Relaxed structures from a DFT study of S on Te's site at the intrinsic stacking fault on (111) in ZnTe (F-43m)

They can include metastable forms and reference structures, such as a clean host or a free molecule. Learned potentials proposed many of the starting structures, and made any amorphous part.

A guest at one site (STe95Zn96), relaxed in r2SCAN:
192
Lattice="12.9704 -7.4884 0 0 14.9769 0 0 0 28.2747" pbc="T T T"
Te 6.494 -3.749 2.638
Te 10.81 -3.744 2.637
Te 0 0 2.636
Te 4.323 -0.002 2.637
Te 8.647 0 2.628
Te 2.161 3.744 2.637
Te 6.477 3.739 2.638
Te 10.808 3.745 2.637
Te 0 7.498 2.638
Te 4.324 7.488 2.628
Te 8.648 7.487 2.637
Te 2.163 11.234 2.637
Zn 8.656 -4.997 3.535
Zn 6.488 -1.251 3.515
Zn 2.161 -1.248 3.524
Zn 10.81 -1.245 3.515
Zn 0 2.494 3.524
Zn 4.315 2.491 3.535
Zn 8.644 2.495 3.515
Zn 2.161 6.243 3.515
Zn 6.483 6.238 3.515
Zn 10.81 6.241 3.524
Zn 0 9.994 3.535
Zn 4.327 9.983 3.515
Te 8.666 -5.003 6.189
Te 6.49 -1.252 6.163
Te 2.162 -1.248 6.176
Te 10.81 -1.243 6.163
Te 0 2.495 6.176
Te 4.306 2.485 6.189
Te 8.642 2.494 6.163
Te 2.161 6.246 6.163
Te 6.481 6.237 6.163
Te 10.81 6.24 6.176
Te 0 10.005 6.189
Te 4.329 9.982 6.163
Zn 4.328 -2.499 7.045
Zn 8.653 -2.498 7.05
Zn 6.481 1.244 7.05
Zn 10.808 1.254 7.05
Zn 0 4.997 7.045
Zn 4.318 4.99 7.05
Zn 8.643 4.99 7.045
Zn 2.164 8.742 7.05
Zn 6.49 8.732 7.05
Zn 10.831 -6.253 7.092
Zn 2.14 1.235 7.092
Zn 0.001 12.506 7.092
Te 4.328 -2.499 9.69
Te 8.655 -2.497 9.697
Te 6.481 1.241 9.697
Te 10.806 1.255 9.697
Te 0 4.997 9.689
Te 4.316 4.991 9.697
Te 8.643 4.989 9.689
Te 2.166 8.743 9.697
Te 6.49 8.73 9.697
Te 10.845 -6.261 9.753
Te 2.126 1.227 9.753
Te 0 12.522 9.753
Zn 6.491 -3.748 10.573
Zn 10.816 -3.747 10.584
Zn 4.319 -0.005 10.584
Zn 8.647 0 10.588
Zn 2.155 3.742 10.584
Zn 6.48 3.741 10.574
Zn 10.808 3.751 10.584
Zn 0 7.494 10.574
Zn 4.324 7.488 10.588
Zn 8.653 7.483 10.584
Zn 2.164 11.239 10.584
Zn 0 0 10.825
Te 10.844 -3.8 13.236
Te 6.495 -3.75 13.229
S 0 -0.001 13.242
Te 4.258 -0.003 13.236
Te 8.647 0 13.244
Te 2.127 3.689 13.236
Te 6.476 3.738 13.229
Te 10.839 3.802 13.236
Te 0 7.499 13.229
Te 4.324 7.488 13.244
Te 8.713 7.485 13.236
Te 2.132 11.29 13.236
Zn 11.001 -6.352 14.046
Zn 1.97 1.137 14.047
Zn 0 12.702 14.046
Zn 4.33 -2.5 14.114
Zn 8.673 -2.522 14.119
Zn 6.45 1.237 14.119
Zn 10.818 1.283 14.119
Zn 0 4.999 14.114
Zn 4.297 4.966 14.119
Zn 8.641 4.988 14.114
Zn 6.521 8.726 14.119
Zn 2.153 8.772 14.119
Te 10.842 -6.26 16.723
Te 2.129 1.229 16.724
Te 0.001 12.519 16.723
Te 4.331 -2.501 16.769
Te 8.656 -2.502 16.773
Te 6.477 1.243 16.773
Te 10.81 1.258 16.773
Te 0.001 5 16.769
Te 4.315 4.987 16.773
Te 8.64 4.988 16.769
Te 2.162 8.746 16.773
Te 6.495 8.732 16.773
Zn 10.82 -3.764 17.638
Zn 4.302 0 17.637
Zn 2.151 3.724 17.637
Zn 10.821 3.763 17.638
Zn 8.67 7.488 17.638
Zn 2.151 11.252 17.638
Zn 6.492 -3.748 17.66
Zn 0 0 17.695
Zn 8.647 0 17.655
Zn 6.479 3.74 17.66
Zn 0.001 7.496 17.66
Zn 4.324 7.488 17.655
Te 10.811 -3.753 20.291
Te 6.486 -3.745 20.306
Te 0 0 20.328
Te 4.316 0.002 20.291
Te 8.647 0 20.303
Te 2.16 3.736 20.291
Te 6.485 3.744 20.306
Te 10.815 3.75 20.291
Te 0 7.488 20.306
Te 4.324 7.488 20.303
Te 8.655 7.491 20.291
Te 2.156 11.238 20.291
Zn 8.65 -4.994 21.186
Zn 2.166 -1.251 21.195
Zn 10.809 -1.256 21.181
Zn 6.48 -1.244 21.181
Zn 0.001 2.5 21.195
Zn 4.321 2.494 21.186
Zn 8.654 2.499 21.181
Zn 2.163 6.233 21.181
Zn 6.492 6.244 21.181
Zn 10.805 6.238 21.195
Zn 0 9.987 21.186
Zn 4.318 9.988 21.181
Te 8.648 -4.993 23.836
Te 10.809 -1.25 23.833
Te 2.164 -1.25 23.844
Te 6.484 -1.248 23.833
Te 0 2.498 23.844
Te 4.323 2.495 23.836
Te 8.649 2.497 23.833
Te 2.162 6.238 23.833
Te 6.487 6.241 23.833
Te 10.807 6.239 23.844
Te 0 9.985 23.836
Te 4.322 9.986 23.833
Zn 10.809 -6.24 24.726
Zn 4.326 -2.498 24.728
Zn 8.646 -2.496 24.719
Zn 2.163 1.248 24.726
Zn 6.486 1.248 24.719
Zn 10.809 1.247 24.719
Zn 0 4.995 24.728
Zn 4.325 4.992 24.719
Zn 8.645 4.991 24.728
Zn 2.162 8.735 24.719
Zn 6.485 8.737 24.719
Zn 0 12.48 24.726
Te 10.809 -6.241 27.375
Te 4.327 -2.498 27.378
Te 8.648 -2.497 27.37
Te 2.162 1.248 27.375
Te 6.485 1.247 27.37
Te 10.809 1.249 27.37
Te 0 4.995 27.378
Te 4.323 4.991 27.37
Te 8.644 4.99 27.378
Te 2.162 8.737 27.37
Te 6.487 8.736 27.37
Te 0 12.48 27.375
Zn 6.49 -3.747 28.262
Zn 10.809 -3.744 28.261
Zn 0 0 28.261
Zn 4.324 0 28.261
Zn 8.647 0 28.254
Zn 2.162 3.744 28.261
Zn 6.481 3.741 28.262
Zn 10.809 3.744 28.261
Zn 0 7.493 28.262
Zn 4.324 7.488 28.254
Zn 8.647 7.488 28.261
Zn 2.162 11.232 28.261

A guest at one site (STe95Zn96), relaxed in r2SCAN:
192
Lattice="12.9704 -7.4884 0 0 14.9769 0 0 0 28.2747" pbc="T T T"
Te 6.486 -3.744 2.631
Te 10.808 -3.744 2.625
Te 0 0 2.628
Te 4.324 0 2.628
Te 8.648 -0.001 2.631
Te 2.162 3.744 2.628
Te 6.486 3.745 2.625
Te 10.807 3.744 2.631
Te 0.001 7.489 2.631
Te 4.323 7.489 2.631
Te 8.646 7.487 2.631
Te 2.162 11.232 2.625
Zn 8.649 -4.993 3.517
Zn 6.485 -1.248 3.516
Zn 10.81 -1.25 3.517
Zn -0.001 2.497 3.513
Zn 4.325 2.497 3.513
Zn 8.645 2.495 3.517
Zn 2.162 6.24 3.515
Zn 6.483 6.239 3.517
Zn 10.809 6.24 3.516
Zn 0 9.987 3.517
Zn 4.323 9.987 3.517
Zn 2.162 13.727 3.513
Te 8.651 -4.995 6.167
Te 10.813 -1.251 6.167
Te 2.161 -1.249 6.164
Te 6.485 -1.249 6.165
Te -0.001 2.496 6.164
Te 4.323 2.496 6.164
Te 8.642 2.493 6.168
Te 2.161 6.24 6.165
Te 6.48 6.238 6.167
Te 10.808 6.24 6.165
Te -0.001 9.989 6.167
Te 4.323 9.989 6.167
Zn 8.648 -2.497 7.047
Zn 2.161 1.248 7.045
Zn 10.808 1.248 7.048
Zn 8.646 4.991 7.048
Zn 2.161 8.737 7.047
Zn 6.485 8.736 7.048
Zn 10.813 -6.244 7.058
Zn 4.324 -2.491 7.058
Zn 6.48 1.244 7.058
Zn 0.005 4.989 7.058
Zn 4.318 4.989 7.058
Zn -0.001 12.486 7.058
Te 10.82 -6.246 9.709
Te 4.322 -2.484 9.709
Te 8.645 -2.496 9.695
Te 2.162 1.248 9.697
Te 6.473 1.243 9.709
Te 10.808 1.248 9.696
Te 0.01 4.984 9.709
Te 4.313 4.984 9.709
Te 8.648 4.992 9.695
Te 2.161 8.735 9.695
Te 6.485 8.736 9.696
Te 0.001 12.493 9.709
Zn 6.482 -3.743 10.585
Zn 10.807 -3.744 10.582
Zn 0.019 0.011 10.624
Zn 4.305 0.01 10.626
Zn 8.644 0.001 10.585
Zn 2.161 3.723 10.626
Zn 6.486 3.744 10.582
Zn 10.811 3.745 10.585
Zn -0.001 7.485 10.585
Zn 4.324 7.485 10.584
Zn 8.649 7.49 10.585
Zn 2.161 11.231 10.581
Te 10.804 -3.742 13.236
Te 8.642 0.004 13.242
Te 12.969 -0.006 13.242
Te 6.49 3.747 13.236
Te 10.815 3.746 13.242
Te 4.325 7.482 13.241
Te 8.652 7.493 13.242
Te 2.162 11.227 13.235
Te 6.479 11.234 13.242
Te 0.034 0.019 13.295
Te 4.289 0.02 13.296
Te 2.162 3.704 13.296
Zn 10.813 -6.235 14.133
Zn 8.642 -2.494 14.128
Zn 12.968 -2.502 14.132
Zn 10.808 1.248 14.134
Zn 6.481 1.253 14.133
Zn 4.326 4.987 14.132
Zn 8.651 4.994 14.128
Zn 2.161 8.732 14.127
Zn 6.485 8.736 14.134
Zn 0.007 12.48 14.133
Zn 4.317 12.481 14.133
Zn 2.16 1.247 14.363
Te 10.874 -6.236 16.783
Te 8.639 -2.491 16.782
Te 4.288 -2.441 16.784
S 2.162 1.248 16.779
Te 10.809 1.248 16.788
Te 6.422 1.252 16.783
Te 0.03 4.935 16.783
Te 4.295 4.935 16.783
Te 8.656 4.997 16.782
Te 2.162 8.727 16.781
Te 6.486 8.736 16.788
Te 0.037 12.535 16.783
Zn 0.192 0.111 17.584
Zn 4.132 0.113 17.582
Zn 2.163 3.522 17.582
Zn 6.457 -3.72 17.659
Zn 10.804 -3.74 17.663
Zn 8.613 0.012 17.66
Zn 6.491 3.748 17.663
Zn 10.838 3.769 17.66
Zn 0.007 7.452 17.66
Zn 4.317 7.452 17.66
Zn 8.683 7.501 17.66
Zn 2.163 11.226 17.663
Te 4.29 0.02 20.249
Te 2.162 3.705 20.249
Te 6.477 -3.74 20.304
Te 10.809 -3.744 20.31
Te 0.034 0.02 20.25
Te 8.64 0.007 20.305
Te 6.486 3.745 20.311
Te 10.819 3.748 20.305
Te -0.001 7.479 20.305
Te 4.326 7.479 20.305
Te 8.655 7.495 20.305
Te 2.162 11.233 20.31
Zn 8.644 -4.985 21.189
Zn 2.163 -1.241 21.186
Zn 6.458 -1.232 21.151
Zn 10.802 -1.248 21.189
Zn 0.007 2.494 21.187
Zn 4.318 2.493 21.187
Zn 8.651 2.504 21.189
Zn 2.163 6.208 21.151
Zn 6.494 6.24 21.189
Zn 10.837 6.257 21.151
Zn 0.005 9.978 21.189
Zn 4.32 9.979 21.189
Te 8.645 -4.989 23.837
Te 2.162 -1.246 23.833
Te 6.473 -1.24 23.811
Te 10.805 -1.246 23.837
Te 0.002 2.496 23.833
Te 4.323 2.496 23.833
Te 8.651 2.499 23.837
Te 2.162 6.226 23.811
Te 6.49 6.242 23.837
Te 10.822 6.248 23.81
Te 0.002 9.981 23.837
Te 4.323 9.981 23.837
Zn 10.809 -6.239 24.716
Zn 4.323 -2.496 24.716
Zn 8.635 -2.488 24.71
Zn 2.163 1.248 24.721
Zn 6.486 1.249 24.716
Zn 10.809 1.248 24.724
Zn 0 4.992 24.716
Zn 4.325 4.993 24.716
Zn 8.661 5 24.71
Zn 2.163 8.722 24.71
Zn 6.486 8.737 24.724
Zn 0.001 12.481 24.716
Te 10.809 -6.24 27.366
Te 4.324 -2.496 27.366
Te 8.642 -2.493 27.362
Te 2.162 1.248 27.369
Te 6.486 1.248 27.366
Te 10.809 1.248 27.373
Te 0 4.993 27.366
Te 4.324 4.993 27.366
Te 8.652 4.995 27.362
Te 2.162 8.731 27.362
Te 6.486 8.737 27.373
Te 0 12.481 27.366
Zn 10.806 -3.742 28.248
Zn 6.489 3.746 28.248
Zn 2.162 11.229 28.248
Zn 6.485 -3.743 28.256
Zn 0 0 28.253
Zn 4.324 0 28.253
Zn 8.646 0 28.256
Zn 2.162 3.745 28.253
Zn 10.809 3.745 28.256
Zn 0.001 7.488 28.256
Zn 4.323 7.488 28.256
Zn 8.648 7.489 28.256

A guest at one site (STe95Zn96), relaxed in r2SCAN:
192
Lattice="12.9704 -7.4884 0 0 14.9769 0 0 0 28.2747" pbc="T T T"
Zn 10.817 -3.749 0.005
Zn 6.477 3.74 0.005
Zn 2.162 11.242 0.005
Te 6.49 -3.745 2.634
Te 0.001 0 2.644
Te 4.323 0.001 2.644
Te 8.65 -0.003 2.634
Te 2.162 3.744 2.644
Te 10.804 3.743 2.634
Te 0.001 7.493 2.634
Te 4.323 7.493 2.634
Te 8.644 7.485 2.634
Te 10.827 -3.754 2.659
Te 6.468 3.734 2.659
Te 2.162 11.253 2.659
Zn 8.651 -4.995 3.52
Zn 6.488 -1.249 3.519
Zn 10.813 -1.249 3.52
Zn 8.644 2.493 3.52
Zn 2.162 6.244 3.519
Zn 6.481 6.239 3.52
Zn 10.806 6.239 3.519
Zn -0.001 9.99 3.52
Zn 4.325 9.989 3.52
Zn 2.162 -1.222 3.56
Zn 0.022 2.483 3.56
Zn 4.302 2.484 3.56
Te 8.649 -4.995 6.168
Te 2.162 -1.205 6.221
Te 6.483 -1.246 6.164
Te 10.812 -1.248 6.168
Te 0.038 2.475 6.221
Te 4.286 2.474 6.221
Te 8.645 2.493 6.168
Te 2.162 6.237 6.164
Te 6.482 6.24 6.168
Te 10.812 6.242 6.164
Te -0.001 9.988 6.168
Te 4.325 9.988 6.168
Zn 10.814 -6.235 7.049
Zn 8.645 -2.495 7.039
Zn 12.969 -2.503 7.049
Zn 6.48 1.253 7.049
Zn 4.325 4.986 7.049
Zn 8.649 4.994 7.039
Zn 2.162 8.734 7.039
Zn 0.007 12.483 7.049
Zn 4.317 12.483 7.049
Zn 10.809 1.248 7.054
Zn 6.485 8.737 7.054
Zn 2.162 1.248 7.29
Te 10.873 -6.243 9.691
Te 8.641 -2.492 9.685
Te 4.293 -2.439 9.691
S 2.162 1.248 9.697
Te 6.421 1.246 9.691
Te 10.809 1.248 9.7
Te 0.034 4.938 9.691
Te 4.289 4.937 9.691
Te 8.653 4.996 9.685
Te 2.162 8.729 9.685
Te 6.485 8.737 9.7
Te 0.03 12.538 9.691
Zn 0.192 0.111 10.5
Zn 4.132 0.111 10.501
Zn 2.162 3.523 10.5
Zn 6.462 -3.719 10.571
Zn 10.807 -3.743 10.561
Zn 8.613 0.008 10.571
Zn 6.487 3.745 10.561
Zn 10.833 3.77 10.571
Zn 0.01 7.455 10.571
Zn 4.313 7.455 10.571
Zn 8.681 7.496 10.571
Zn 2.162 11.231 10.561
Te 6.478 -3.739 13.227
Te 10.803 -3.741 13.219
Te 0.034 0.019 13.178
Te 4.29 0.019 13.178
Te 8.639 0.004 13.227
Te 2.162 3.705 13.178
Te 6.491 3.748 13.219
Te 10.816 3.749 13.227
Te 0.001 7.479 13.227
Te 4.323 7.479 13.226
Te 8.655 7.493 13.227
Te 2.162 11.226 13.219
Zn 10.83 -6.241 14.095
Zn 4.313 -2.477 14.095
Zn 8.642 -2.493 14.118
Zn 6.463 1.248 14.095
Zn 10.809 1.248 14.115
Zn 0.011 4.974 14.095
Zn 4.312 4.974 14.095
Zn 8.652 4.995 14.118
Zn 2.162 8.731 14.118
Zn 6.485 8.736 14.115
Zn 0.01 12.5 14.095
Zn 2.161 1.248 14.155
Te 10.816 -6.244 16.758
Te 4.323 -2.488 16.758
Te 8.649 -2.497 16.773
Te 2.162 1.248 16.796
Te 6.479 1.245 16.758
Te 10.809 1.248 16.772
Te 0.007 4.988 16.758
Te 4.317 4.988 16.758
Te 8.645 4.991 16.773
Te 2.162 8.739 16.773
Te 6.485 8.737 16.772
Te 0.001 12.489 16.758
Zn 6.482 -3.741 17.655
Zn 10.816 -3.748 17.651
Zn 4.327 -0.002 17.669
Zn 8.643 0.002 17.655
Zn 2.162 3.748 17.669
Zn 6.479 3.74 17.651
Zn 10.813 3.748 17.655
Zn 0.001 7.484 17.655
Zn 4.323 7.484 17.655
Zn 8.652 7.49 17.655
Zn 12.967 7.487 17.669
Zn 2.162 11.241 17.651
Te 6.484 -3.743 20.305
Te 10.81 -3.745 20.301
Te 4.326 -0.001 20.315
Te 8.646 0 20.305
Te 2.162 3.747 20.315
Te 6.484 3.743 20.301
Te 10.81 3.745 20.305
Te 0.001 7.487 20.305
Te 4.323 7.487 20.305
Te 8.649 7.489 20.305
Te 12.968 7.487 20.315
Te 2.162 11.235 20.301
Zn 8.648 -4.991 21.189
Zn 2.162 -1.249 21.195
Zn 6.488 -1.249 21.199
Zn 10.808 -1.249 21.189
Zn -0.001 2.497 21.195
Zn 4.325 2.497 21.195
Zn 8.647 2.497 21.189
Zn 2.162 6.243 21.199
Zn 6.486 6.24 21.189
Zn 10.806 6.239 21.199
Zn 0.001 9.985 21.189
Zn 4.323 9.985 21.189
Te 8.648 -4.992 23.84
Te 2.162 -1.249 23.845
Te 6.488 -1.25 23.849
Te 10.81 -1.249 23.84
Te 0 2.497 23.845
Te 4.324 2.497 23.845
Te 8.646 2.496 23.84
Te 2.162 6.244 23.849
Te 6.485 6.239 23.84
Te 10.806 6.239 23.849
Te 0.001 9.986 23.84
Te 4.323 9.986 23.84
Zn 10.809 -6.24 24.731
Zn 4.324 -2.496 24.731
Zn 8.652 -2.499 24.733
Zn 2.162 1.248 24.729
Zn 6.486 1.248 24.731
Zn 10.809 1.248 24.724
Zn 0 4.993 24.731
Zn 4.324 4.993 24.731
Zn 8.643 4.99 24.733
Zn 2.162 8.742 24.733
Zn 6.485 8.737 24.724
Zn 0 12.481 24.731
Te 10.809 -6.241 27.382
Te 4.324 -2.495 27.382
Te 8.655 -2.501 27.383
Te 2.162 1.248 27.379
Te 6.485 1.247 27.382
Te 10.809 1.248 27.373
Te 0.001 4.993 27.382
Te 4.322 4.993 27.382
Te 8.639 4.988 27.383
Te 2.162 8.746 27.383
Te 6.485 8.737 27.373
Te 0 12.482 27.382
Zn 6.488 -3.745 28.261
Zn 0.002 0.001 28.268
Zn 4.322 0.001 28.268
Zn 8.649 -0.002 28.261
Zn 2.162 3.743 28.268
Zn 10.806 3.744 28.261
Zn 0.001 7.491 28.261
Zn 4.323 7.491 28.261
Zn 8.645 7.487 28.261

A guest at one site (STe95Zn96), relaxed in r2SCAN:
192
Lattice="12.9704 -7.4884 0 0 14.9769 0 0 0 28.2747" pbc="T T T"
Zn 0.001 0.001 0.224
Te 10.842 -3.798 2.631
Te 6.48 -3.739 2.629
S 0 0.002 2.63
Te 4.26 0.001 2.632
Te 8.647 0.002 2.638
Te 2.13 3.69 2.631
Te 6.491 3.75 2.629
Te 10.84 3.801 2.631
Te 0 7.483 2.629
Te 4.323 7.489 2.638
Te 8.712 7.489 2.631
Te 2.131 11.289 2.632
Zn 1.97 -1.136 3.43
Zn 0.001 2.277 3.43
Zn 11.002 6.351 3.43
Zn 8.646 -4.99 3.503
Zn 10.817 -1.281 3.505
Zn 6.452 -1.237 3.505
Zn 4.326 2.498 3.503
Zn 8.672 2.522 3.506
Zn 2.154 6.207 3.505
Zn 6.52 6.253 3.505
Zn 0 9.984 3.502
Zn 4.299 10.01 3.505
Te 2.129 -1.228 6.098
Te 0 2.458 6.097
Te 10.842 6.261 6.097
Te 8.647 -4.991 6.153
Te 10.807 -1.256 6.151
Te 6.478 -1.241 6.151
Te 4.323 2.498 6.153
Te 8.655 2.501 6.152
Te 2.163 6.233 6.151
Te 6.493 6.248 6.151
Te 0 9.987 6.153
Te 4.315 9.989 6.151
Zn 10.813 -6.242 7.034
Zn 4.297 -2.48 6.999
Zn 8.64 -2.496 7.035
Zn 2.157 1.246 7.034
Zn 10.814 1.244 7.034
Zn 6.487 1.256 7.034
Zn 0 4.962 6.998
Zn 4.331 4.993 7.034
Zn 8.674 5.009 6.999
Zn 2.157 8.733 7.034
Zn 6.483 8.745 7.034
Zn 0 12.489 7.033
Te 10.81 -6.24 9.679
Te 4.311 -2.488 9.658
Te 8.643 -2.494 9.682
Te 2.16 1.249 9.679
Te 10.81 1.246 9.682
Te 6.487 1.252 9.682
Te 0 4.979 9.657
Te 4.327 4.994 9.682
Te 8.66 5.001 9.658
Te 2.16 8.735 9.682
Te 6.483 8.74 9.682
Te 0 12.483 9.679
Zn 6.473 -3.736 10.561
Zn 10.809 -3.744 10.567
Zn 0 0.001 10.572
Zn 4.323 0.002 10.567
Zn 8.647 0.001 10.572
Zn 2.162 3.745 10.567
Zn 10.809 3.745 10.568
Zn 6.497 3.752 10.56
Zn 0 7.476 10.56
Zn 4.323 7.49 10.572
Zn 8.648 7.49 10.567
Zn 2.161 11.234 10.568
Te 6.481 -3.741 13.222
Te 10.809 -3.743 13.226
Te 0 0 13.23
Te 4.323 0 13.227
Te 8.647 0 13.23
Te 2.161 3.745 13.227
Te 6.489 3.747 13.222
Te 10.808 3.745 13.227
Te 0 7.484 13.222
Te 4.323 7.489 13.23
Te 8.647 7.488 13.226
Te 2.162 11.233 13.227
Zn 10.807 -6.24 14.122
Zn 4.322 -2.495 14.127
Zn 8.645 -2.498 14.12
Zn 2.162 1.249 14.123
Zn 10.811 1.247 14.12
Zn 6.484 1.251 14.12
Zn 0 4.992 14.126
Zn 4.325 4.991 14.12
Zn 8.647 4.993 14.126
Zn 2.159 8.736 14.12
Zn 6.485 8.739 14.12
Zn 0 12.48 14.123
Te 10.808 -6.24 16.78
Te 4.325 -2.497 16.784
Te 8.647 -2.497 16.778
Te 2.162 1.248 16.78
Te 6.484 1.249 16.778
Te 10.809 1.249 16.778
Te 0 4.994 16.784
Te 4.323 4.991 16.778
Te 8.645 4.991 16.784
Te 2.161 8.738 16.778
Te 6.486 8.737 16.778
Te 0 12.481 16.78
Zn 6.488 -3.746 17.674
Zn 10.808 -3.745 17.672
Zn 0 0 17.67
Zn 4.323 0.001 17.672
Zn 8.647 0 17.666
Zn 2.162 3.744 17.672
Zn 6.482 3.743 17.674
Zn 10.809 3.744 17.672
Zn 0 7.492 17.674
Zn 4.323 7.489 17.666
Zn 8.647 7.489 17.672
Zn 2.161 11.233 17.672
Te 6.492 -3.748 20.323
Te 10.81 -3.744 20.321
Te 0 0 20.318
Te 4.323 -0.001 20.321
Te 8.647 0 20.313
Te 2.16 3.744 20.321
Te 6.478 3.74 20.323
Te 10.808 3.746 20.321
Te 0 7.497 20.323
Te 4.323 7.489 20.313
Te 8.648 7.488 20.321
Te 2.162 11.234 20.321
Zn 8.655 -4.997 21.218
Zn 2.16 -1.247 21.207
Zn 6.487 -1.25 21.201
Zn 10.809 -1.246 21.201
Zn 0 2.495 21.207
Zn 4.316 2.492 21.218
Zn 8.645 2.496 21.201
Zn 2.161 6.243 21.201
Zn 6.484 6.239 21.201
Zn 10.81 6.241 21.207
Zn 0 9.994 21.218
Zn 4.326 9.984 21.201
Te 6.488 -1.25 23.849
Te 10.81 -1.243 23.849
Te 8.643 2.496 23.849
Te 2.161 6.245 23.849
Te 6.482 6.238 23.849
Te 4.328 9.984 23.849
Te 8.664 -5.002 23.871
Te 2.161 -1.247 23.858
Te 0 2.496 23.859
Te 4.306 2.487 23.872
Te 10.809 6.242 23.858
Te 0 10.005 23.872
Zn 4.326 -2.497 24.734
Zn 8.651 -2.497 24.735
Zn 6.482 1.246 24.734
Zn 10.808 1.253 24.735
Zn 0 4.996 24.733
Zn 4.319 4.991 24.735
Zn 8.645 4.992 24.734
Zn 2.163 8.742 24.734
Zn 6.489 8.734 24.735
Zn 10.83 -6.252 24.773
Zn 2.14 1.236 24.773
Zn 0 12.506 24.773
Te 10.846 -6.261 27.434
Te 4.321 -2.493 27.38
Te 8.65 -2.496 27.382
Te 2.126 1.228 27.434
Te 6.483 1.247 27.382
Te 10.808 1.252 27.382
Te 0 4.991 27.379
Te 4.321 4.993 27.382
Te 8.649 4.995 27.379
Te 2.163 8.741 27.382
Te 6.488 8.736 27.382
Te 0 12.524 27.434
Zn 6.483 -3.742 28.257
Zn 10.807 -3.75 28.263
Zn 4.319 0.006 28.264
Zn 8.647 0.001 28.266
Zn 2.163 3.74 28.263
Zn 6.487 3.746 28.257
Zn 10.815 3.747 28.263
Zn 0.001 7.488 28.257
Zn 4.324 7.49 28.266
Zn 8.652 7.495 28.263
Zn 2.155 11.235 28.264
